Relaxed point defects in Ga3AlP4 (I-42m)

Each is one defect in a periodic cell, named by the atoms that it adds and removes. Nearby atoms may have rearranged, and its site needn't be the most stable one. Unless it was free, the lattice is the bulk crystal's, which may come from another functional.

One interstitial Mg atom (Al6Ga18MgP24, charge +2), relaxed in HSE06:
49
Lattice="2.7296 -8.1887 -5.459 2.7296 8.1887 -5.459 8.1887 -2.7296 5.459" pbc="T T T"
Ga 5.569 -2.74 -8.186
Ga 8.173 -0.004 -8.17
Ga 5.455 2.724 -8.153
P 6.827 -4.133 -6.803
P 9.55 -1.374 -6.83
P 4.123 -1.341 -6.767
P 6.824 1.36 -6.808
P 4.092 4.098 -6.814
Ga 8.13 -2.681 -5.507
Ga 2.784 2.675 -5.503
Al 5.438 -5.469 -5.444
Ga 13.635 -2.75 -5.445
Al 5.503 0.044 -5.39
Al 10.852 -0.049 -5.395
Ga 8.171 2.721 -5.437
Al 5.465 5.449 -5.449
Ga 2.721 -2.743 -5.302
P 6.793 -6.852 -4.104
P 9.523 -4.081 -4.123
P 6.818 -1.379 -4.072
P 12.3 -1.356 -4.093
P 4.077 1.353 -4.07
P 9.537 1.363 -4.077
P 6.808 4.081 -4.088
P 4.107 6.827 -4.102
P 4.109 -4.122 -4.049
Ga 8.052 -5.467 -2.721
Mg 10.908 -5.471 -2.692
Ga 5.448 -2.725 -2.7
Ga 10.913 -2.621 -2.717
Ga 2.729 -0.018 -2.701
Ga 8.177 0.001 -2.727
Ga 5.458 2.72 -2.734
Ga 10.906 2.712 -2.714
Ga 8.168 5.436 -2.733
P 6.791 1.336 -1.375
P 9.559 4.104 -1.376
P 9.508 -6.87 -1.312
P 6.793 -4.092 -1.334
P 4.089 -1.372 -1.348
P 9.521 -1.358 -1.342
P 1.366 1.333 -1.336
Al 8.177 2.719 -0.115
Al 8.18 -2.75 0.013
Ga 5.445 -0.012 0.006
P 9.56 1.328 1.336
P 9.527 -4.086 1.403
P 6.792 -1.398 1.351
Ga 8.171 -0.14 2.738

One interstitial Mg atom (Al6Ga18MgP24, charge +1, atomic moments summing to 0.4 μB), relaxed in HSE06:
49
Lattice="2.7296 -8.1887 -5.459 2.7296 8.1887 -5.459 8.1887 -2.7296 5.459" pbc="T T T"
Ga 5.483 -0.011 -10.875
Ga 5.448 -2.73 -8.18
Ga 8.2 -0.012 -8.166
Ga 5.454 2.725 -8.186
P 6.821 -4.086 -6.823
P 4.099 -1.355 -6.837
P 9.554 -1.366 -6.803
P 6.83 1.365 -6.836
P 4.075 4.08 -6.833
Ga 2.747 -2.716 -5.481
Ga 8.182 -2.732 -5.452
Al 5.466 0.007 -5.472
Al 5.522 -5.449 -5.426
Ga 8.138 2.714 -5.42
Al 5.421 5.418 -5.443
P 6.871 -6.826 -4.067
P 4.08 -4.123 -4.124
P 9.561 -4.128 -4.105
P 6.823 -1.35 -4.104
P 12.287 -1.358 -4.111
P 4.112 1.373 -4.108
P 9.556 1.365 -4.109
P 6.813 4.1 -4.07
P 4.104 6.807 -4.073
Ga 5.426 -2.723 -2.799
Ga 2.741 -0.024 -2.808
Ga 10.931 -2.73 -2.743
Ga 8.195 0.002 -2.737
Ga 5.448 2.741 -2.712
Ga 8.056 -5.277 -2.536
P 3.992 -1.462 -1.459
P 9.644 4.177 -1.462
P 9.564 -6.81 -1.394
P 9.56 -1.364 -1.389
P 6.672 -3.961 -1.261
P 1.521 1.249 -1.273
P 6.832 1.373 -1.344
Ga 5.327 -0.128 -0.161
Al 8.309 2.862 -0.122
Al 8.197 -8.182 -0.008
Al 8.186 -2.67 0.001
Ga 10.909 -0.011 -0.005
P 9.539 -4.089 1.305
P 6.825 -1.308 1.368
Mg 6.793 1.345 1.431
P 9.516 1.366 1.357
Ga 8.226 -5.473 2.684
Ga 5.437 -2.684 2.717
Ga 8.345 -0.138 2.923

One interstitial Mg atom (Al6Ga18MgP24), relaxed in HSE06:
49
Lattice="2.7296 -8.1887 -5.459 2.7296 8.1887 -5.459 8.1887 -2.7296 5.459" pbc="T T T"
Ga 5.501 -2.721 -8.17
Ga 8.062 0.258 -7.886
P 9.585 -1.353 -6.876
P 4.015 4.028 -6.901
P 6.854 -4.079 -6.791
P 4.111 -1.361 -6.831
P 6.577 1.562 -6.66
Al 5.344 5.377 -5.567
Ga 2.751 -2.711 -5.46
Ga 8.235 -2.701 -5.459
Ga 2.816 -8.194 -5.383
Al 5.49 -5.461 -5.445
Al 5.387 0.004 -5.389
P 9.561 1.383 -4.187
P 6.853 -6.852 -4.09
P 4.113 -4.085 -4.099
P 9.585 -4.09 -4.108
P 6.833 -1.351 -4.108
P 12.276 -1.376 -4.133
P 6.815 4.196 -4.098
P 4.07 1.374 -4.033
P 4.191 6.842 -4.034
Ga 2.678 -5.429 -2.79
Ga 8.27 -0.004 -2.8
Ga 5.457 2.799 -2.753
Ga 8.213 -5.452 -2.737
Ga 5.465 -2.71 -2.728
Ga 10.931 -2.72 -2.725
Ga 2.719 0.016 -2.676
Ga 8.32 5.251 -2.462
P 6.971 1.473 -1.506
P 9.578 -6.801 -1.371
P 6.826 -4.092 -1.384
P 9.551 -1.368 -1.364
P 4.113 -1.354 -1.322
P 1.359 1.379 -1.33
P 9.783 3.946 -1.252
Ga 5.619 0.185 -0.152
Al 8.205 -8.177 -0.046
Ga 5.425 -5.381 0.016
Al 8.174 -2.724 0.002
Ga 10.903 -0.021 0.022
Al 8.25 2.724 0.037
P 9.576 -4.066 1.355
P 6.789 -1.374 1.385
P 9.572 1.352 1.405
Mg 4.14 -1.288 1.48
Ga 8.223 -5.496 2.647
Ga 8.185 -0.004 2.748

One interstitial Mg atom (Al6Ga18MgP24, charge -1, atomic moments summing to 0.3 μB), relaxed in HSE06:
49
Lattice="2.7296 -8.1887 -5.459 2.7296 8.1887 -5.459 8.1887 -2.7296 5.459" pbc="T T T"
Ga 5.552 -0.002 -10.809
Ga 5.496 -2.731 -8.173
Ga 8.003 0.285 -7.906
P 9.567 -1.346 -6.896
P 4.01 4.026 -6.903
P 6.83 -4.113 -6.798
P 4.115 -1.361 -6.832
P 6.568 1.556 -6.605
Al 5.357 5.395 -5.585
Ga 8.217 -2.712 -5.49
Al 5.471 -5.479 -5.405
Ga 2.757 -2.711 -5.448
Al 5.382 -0.006 -5.362
Ga 8.16 2.807 -5.408
P 9.596 1.372 -4.202
P 6.815 -6.871 -4.065
P 4.112 -4.084 -4.078
P 9.566 -4.104 -4.129
P 6.839 -1.369 -4.111
P 12.264 -1.376 -4.119
P 6.817 4.223 -4.104
P 4.048 1.373 -4.032
P 4.199 6.823 -4.036
Ga 2.692 -5.447 -2.77
Ga 8.29 -0.009 -2.836
Ga 5.465 2.808 -2.783
Ga 8.195 -5.469 -2.745
Ga 5.463 -2.696 -2.7
Ga 10.918 -2.744 -2.73
Ga 2.713 0.019 -2.658
Ga 8.351 5.27 -2.484
P 7.037 1.516 -1.601
P 9.586 -6.802 -1.382
P 6.818 -4.109 -1.384
P 9.531 -1.392 -1.371
P 4.13 -1.319 -1.302
P 1.354 1.375 -1.312
P 9.78 3.967 -1.232
Al 8.215 -8.191 -0.069
Ga 5.7 0.291 -0.129
Al 8.153 -2.744 0.017
Ga 10.89 -0.037 0.008
Al 8.253 2.72 0.024
P 9.575 -4.068 1.361
P 6.797 -1.386 1.391
Mg 4.162 -1.25 1.449
P 9.568 1.334 1.394
Ga 8.21 -5.483 2.662
Ga 8.191 -0.019 2.751

One interstitial Mg atom (Al6Ga18MgP24, charge -2), loosely relaxed in HSE06:
49
Lattice="2.7296 -8.1887 -5.459 2.7296 8.1887 -5.459 8.1887 -2.7296 5.459" pbc="T T T"
Ga 5.506 -2.743 -8.191
Ga 8.022 0.158 -7.946
P 9.565 -1.356 -6.964
P 4.104 -1.366 -6.864
P 3.975 3.981 -6.928
P 6.857 -4.097 -6.808
P 6.61 1.525 -6.706
Al 5.34 5.362 -5.664
Ga 2.736 -2.72 -5.469
Ga 8.24 -2.685 -5.492
Al 5.484 -5.468 -5.443
Al 5.381 0.002 -5.412
Ga 8.117 2.812 -5.417
Ga 2.822 8.138 -5.389
P 12.267 -1.392 -4.157
P 9.549 1.357 -4.206
P 4.101 -4.102 -4.137
P 9.572 -4.094 -4.142
P 6.799 -1.376 -4.135
P 4.04 1.35 -4.052
P 6.761 4.218 -4.123
P 4.211 6.788 -4.076
P 6.721 -6.758 -3.957
Ga 2.685 -5.449 -2.807
Ga 8.203 0.006 -2.82
Ga 5.465 2.77 -2.771
Ga 8.182 -5.39 -2.69
Ga 5.405 -2.713 -2.722
Ga 10.901 -2.724 -2.749
Ga 2.704 -0.04 -2.675
Ga 8.287 5.22 -2.485
P 6.902 1.423 -1.528
P 9.544 -6.809 -1.374
P 6.772 -4.061 -1.351
P 4.056 -1.397 -1.364
P 9.5 -1.379 -1.391
P 1.39 1.345 -1.306
P 9.774 3.923 -1.26
Al 8.171 -8.211 -0.065
Al 8.146 -2.731 0.007
Ga 10.875 -0.061 0.004
Al 8.22 2.678 0.001
Ga 6.332 0.877 0.772
Mg 4.339 -1.123 1.148
P 9.551 -4.081 1.32
P 9.585 1.325 1.386
P 6.86 -1.488 1.506
Ga 8.203 -5.503 2.63
Ga 8.218 -0.017 2.791
